Relaxed surfaces of CsRbSi2 (C2/c)

Miller indices refer to the conventional cell with roughly a = 14.1 Å, b = 7.1 Å, c = 12.9 Å, beta = 116.0°. A slab's termination, or an adsorbate's site, needn't be the most stable one. Unless it was free, the lattice is the bulk crystal's, which may come from another functional.

A (100) slab (8 Cs, 8 Rb and 16 Si atoms), relaxed in r2SCAN+rVV10:
32
Lattice="7.1146 0 0 0 12.9449 0 0 0 26.306" pbc="T T F"
Cs 4.646 4.38 8.146
Cs 2.468 10.852 8.146
Rb 0.854 1.895 8.231
Rb 6.261 8.368 8.231
Si 4.227 0.849 9.024
Si 2.888 7.322 9.024
Si 1.244 5.595 9.165
Si 5.87 12.068 9.165
Si 5.908 1.028 10.732
Si 1.207 7.501 10.732
Si 2.891 5.821 10.933
Si 4.224 12.293 10.933
Rb 6.516 4.611 11.761
Rb 0.599 11.084 11.761
Cs 2.425 2.288 11.853
Cs 4.69 8.76 11.853
Cs 5.982 0.995 14.453
Rb 4.156 5.144 14.545
Cs 1.133 7.468 14.453
Rb 2.958 11.617 14.545
Si 0.667 3.935 15.373
Si 6.448 10.407 15.373
Si 2.351 2.254 15.574
Si 4.764 8.727 15.574
Si 2.313 4.16 17.141
Si 4.801 10.632 17.141
Si 0.669 2.434 17.282
Si 6.445 8.906 17.282
Rb 4.411 1.388 18.075
Rb 2.704 7.86 18.075
Cs 6.026 5.376 18.16
Cs 1.089 11.848 18.16

A (201) slab (12 Cs, 12 Rb and 24 Si atoms), relaxed in r2SCAN+rVV10 with the first 26 atoms held:
48
Lattice="7.1146 0 0 3.5573 17.3763 0 0 0 32.711" pbc="T T F"
Rb 0.609 1.24 12.801
Rb 4.166 8.657 12.878
Si 4.959 14.828 13.157
Cs 8.365 16.418 13.708
Si 7.613 7.896 14.007
Si 6.616 13.344 14.016
Cs 5.864 4.823 14.315
Si 2.155 6.412 14.866
Rb 2.948 12.583 15.145
Rb 2.948 2.624 15.222
Si 2.155 8.795 15.501
Cs 5.864 10.385 16.052
Si 6.616 1.863 16.351
Si 7.613 7.311 16.36
Cs 4.808 16.166 16.659
Si 4.959 0.379 17.21
Rb 4.166 6.55 17.489
Rb 7.723 13.967 17.566
Si 4.959 2.762 17.845
Cs 1.25 4.351 18.396
Si 6.616 1.278 18.704
Si 4.056 13.206 18.695
Cs 2.307 10.133 19.003
Si 5.713 11.723 19.554
Rb 2.948 0.517 19.833
Rb 6.506 7.934 19.91
Rb 7.536 2.85 8.158
Si 3.997 2.627 9.363
Cs 5.926 16.876 9.665
Si 5.565 1.018 10.234
Rb 9.893 14.597 10.589
Si 5.708 3.4 10.871
Cs 2.117 5.093 11.329
Si 3.965 2.012 11.725
Si 6.594 13.935 11.657
Cs 8.178 10.855 11.957
Si 4.933 12.452 12.509
Si 5.739 14.099 20.202
Cs 9.608 15.695 20.754
Si 3.15 7.162 20.987
Si 4.078 12.615 21.054
Cs 4.997 4.081 21.382
Si 1.407 5.774 21.84
Rb 7.894 11.953 22.122
Si 8.664 8.156 22.477
Cs 4.746 9.674 23.046
Si 3.118 6.547 23.348
Rb 6.693 6.324 24.553

A (20-1) slab (8 Cs, 8 Rb and 16 Si atoms), relaxed in r2SCAN+rVV10 with the first 16 atoms held:
32
Lattice="7.1146 0 0 3.5573 11.5567 0 0 0 32.4811" pbc="T T F"
Si 1.402 1.576 13.326
Cs 5.864 9.064 13.718
Si 3.059 3.14 14.028
Rb 6.506 4.501 13.985
Si 3.059 0.89 14.929
Rb 10.063 11.086 14.971
Cs 2.307 6.523 15.239
Si 1.402 2.454 15.63
Si 5.713 7.005 16.851
Cs 4.808 2.936 17.242
Rb 7.723 9.93 17.51
Si 4.056 8.569 17.552
Rb 7.723 4.958 18.496
Si 4.056 6.319 18.453
Cs 1.25 0.395 18.763
Si 5.713 7.883 19.155
Cs 5.952 7.397 8.287
Si 9.343 7.955 9.773
Rb 4.351 10.685 10.495
Si 7.632 9.412 10.557
Si 7.641 7.107 11.305
Rb 3.549 5.449 11.441
Cs 4.796 1.107 11.784
Si 9.275 8.657 12.136
Si 4.954 0.802 20.345
Cs 9.433 8.352 20.697
Rb 3.566 4.01 21.04
Si 6.588 2.352 21.176
Si 6.597 0.047 21.924
Rb 6.321 10.331 21.986
Si 4.886 1.504 22.708
Cs 1.162 2.062 24.194

A (001) slab (4 Cs, 4 Rb and 8 Si atoms), relaxed in r2SCAN+rVV10:
16
Lattice="7.1146 0 0 3.5573 7.0835 0 0 0 26.981" pbc="T T F"
Rb 6.358 1.627 8.511
Si 2.933 2.128 9.432
Cs 4.961 5.313 9.359
Si 8.398 3.738 10.135
Si 1.44 1.52 11.208
Si 3.083 3.22 11.616
Cs 8.287 7.066 11.831
Rb 6.516 3.344 13.121
Rb 4.156 6.021 13.86
Cs 2.385 2.299 15.15
Si 7.588 6.146 15.365
Si 5.674 0.761 15.773
Si 9.388 5.627 16.846
Si 4.181 0.154 17.549
Cs 5.711 4.052 17.622
Rb 0.757 0.655 18.47

A (100) slab (12 Cs, 12 Rb and 24 Si atoms), relaxed in r2SCAN+rVV10 with the first 16 atoms held:
48
Lattice="7.1146 0 0 0 12.9449 0 0 0 32.599" pbc="T T F"
Cs 5.864 0.99 14.483
Rb 4.166 5.084 14.532
Cs 1.25 7.462 14.483
Rb 2.948 11.557 14.532
Si 0.498 3.966 15.309
Si 6.616 10.438 15.309
Si 2.155 2.272 15.572
Si 4.959 8.744 15.572
Si 2.155 4.263 17.027
Si 4.959 10.735 17.027
Si 0.498 2.569 17.29
Si 6.616 9.041 17.29
Rb 4.166 1.451 18.067
Cs 5.864 5.545 18.116
Rb 2.948 7.923 18.067
Cs 1.25 12.018 18.116
Rb 0.837 1.901 8.223
Cs 4.64 4.372 8.158
Rb 6.278 8.374 8.223
Cs 2.474 10.844 8.158
Si 4.197 0.851 9.036
Si 2.917 7.323 9.036
Si 1.259 5.611 9.171
Si 5.855 12.083 9.171
Si 5.887 1.048 10.734
Si 1.227 7.52 10.734
Si 2.897 5.826 10.946
Si 4.218 12.298 10.946
Rb 6.501 4.644 11.744
Rb 0.614 11.117 11.744
Cs 2.387 2.29 11.858
Cs 4.728 8.762 11.858
Cs 2.387 4.245 20.741
Cs 4.728 10.717 20.741
Rb 6.501 1.891 20.855
Rb 0.614 8.363 20.855
Si 2.897 0.709 21.652
Si 4.218 7.181 21.652
Si 5.887 5.487 21.865
Si 1.227 11.96 21.865
Si 1.259 0.924 23.428
Si 5.855 7.396 23.428
Si 4.197 5.684 23.563
Si 2.917 12.156 23.563
Cs 4.64 2.163 24.441
Rb 0.837 4.633 24.376
Cs 2.474 8.636 24.441
Rb 6.278 11.106 24.376
